Relaxed surfaces of LaRhAsO (P4/nmm)

Miller indices refer to the conventional cell with roughly a = 4.2 Å, c = 8.3 Å. A slab's termination, or an adsorbate's site, needn't be the most stable one. Unless it was free, the lattice is the bulk crystal's, which may come from another functional.

A (102) slab (6 As, 6 La, 6 O and 6 Rh atoms), relaxed in RPBE:
24
Lattice="4.1762 0 0 0 12.0618 0 0 0 23.1723" pbc="T T F"
O 1.044 3.872 7.921
Rh 1.044 9.897 8.219
As 1.044 7.512 8.426
La 1.044 1.608 8.649
As 3.132 10.932 8.585
La 3.132 4.71 8.653
O 3.132 2.472 9.359
Rh 3.132 8.378 9.393
O 1.044 1.025 10.887
Rh 1.044 6.982 10.861
La 1.044 10.722 11.342
As 1.044 4.594 11.397
La 3.132 1.834 11.831
As 3.132 7.962 11.775
Rh 3.132 5.574 12.311
O 3.132 11.531 12.286
Rh 1.044 4.177 13.779
O 1.044 10.083 13.814
La 1.044 7.846 14.519
La 3.132 10.947 14.523
As 1.044 1.623 14.587
As 3.132 5.044 14.746
Rh 3.132 2.659 14.953
O 3.132 8.684 15.251

A (102) slab with H added as an adsorbate (12 As, 1 H, 12 La, 12 O and 12 Rh atoms), relaxed in RPBE with the first 28 atoms held:
49
Lattice="8.3525 0 0 0 12.0618 0 0 0 23.1723" pbc="T T F"
O 1.044 3.872 6.671
O 5.22 3.872 6.671
Rh 1.044 9.897 6.97
Rh 5.22 9.897 6.97
As 1.044 7.512 7.176
As 5.22 7.512 7.176
As 3.132 10.932 7.335
As 7.308 10.932 7.335
La 1.044 1.608 7.399
La 5.22 1.608 7.399
La 3.132 4.71 7.403
La 7.308 4.71 7.403
O 3.132 2.472 8.109
O 7.308 2.472 8.109
Rh 3.132 8.378 8.143
Rh 7.308 8.378 8.143
O 1.044 1.025 9.637
O 5.22 1.025 9.637
Rh 1.044 6.982 9.611
Rh 5.22 6.982 9.611
As 1.044 4.594 10.147
As 5.22 4.594 10.147
La 1.044 10.722 10.092
La 5.22 10.722 10.092
As 3.132 7.962 10.525
As 7.308 7.962 10.525
La 3.132 1.834 10.58
La 7.308 1.834 10.58
Rh 3.132 5.578 11.091
Rh 7.308 5.565 11.071
O 3.132 11.544 11.053
O 7.308 11.546 11.058
Rh 1.074 4.158 12.554
Rh 5.191 4.158 12.554
O 1.048 10.108 12.581
O 5.216 10.108 12.581
As 1.038 1.692 13.247
As 5.226 1.692 13.247
La 1.052 7.851 13.254
La 5.212 7.851 13.254
La 7.308 10.939 13.289
La 3.132 10.968 13.296
As 3.132 5.067 13.544
As 7.308 5.067 13.491
Rh 7.308 2.685 13.718
Rh 3.132 2.614 13.9
O 3.132 8.703 13.998
O 7.308 8.684 13.995
H 3.132 1.481 15.064

A (102) slab with H added as an adsorbate (12 As, 1 H, 12 La, 12 O and 12 Rh atoms), relaxed in RPBE with the first 28 atoms held:
49
Lattice="8.3525 0 0 0 12.0618 0 0 0 23.1723" pbc="T T F"
O 1.044 3.872 6.671
O 5.22 3.872 6.671
Rh 1.044 9.897 6.97
Rh 5.22 9.897 6.97
As 1.044 7.512 7.176
As 5.22 7.512 7.176
As 3.132 10.932 7.335
As 7.308 10.932 7.335
La 1.044 1.608 7.399
La 5.22 1.608 7.399
La 3.132 4.71 7.403
La 7.308 4.71 7.403
O 3.132 2.472 8.109
O 7.308 2.472 8.109
Rh 3.132 8.378 8.143
Rh 7.308 8.378 8.143
O 1.044 1.025 9.637
O 5.22 1.025 9.637
Rh 1.044 6.982 9.611
Rh 5.22 6.982 9.611
As 1.044 4.594 10.147
As 5.22 4.594 10.147
La 1.044 10.722 10.092
La 5.22 10.722 10.092
As 3.132 7.962 10.525
As 7.308 7.962 10.525
La 3.132 1.834 10.58
La 7.308 1.834 10.58
Rh 3.149 5.573 11.067
Rh 7.292 5.573 11.067
O 3.101 11.541 11.064
O 7.34 11.541 11.064
Rh 5.22 4.12 12.532
Rh 1.044 4.209 12.494
O 1.044 10.056 12.552
O 5.22 10.059 12.567
As 5.22 1.648 13.165
La 1.044 7.792 13.249
La 5.22 7.809 13.25
La 3.118 10.896 13.298
La 7.323 10.896 13.298
As 3.124 4.963 13.498
As 7.316 4.963 13.498
Rh 3.048 2.564 13.619
Rh 7.393 2.564 13.619
O 3.129 8.625 13.99
O 7.312 8.625 13.99
As 1.044 1.365 14.313
H 1.044 1.466 15.863
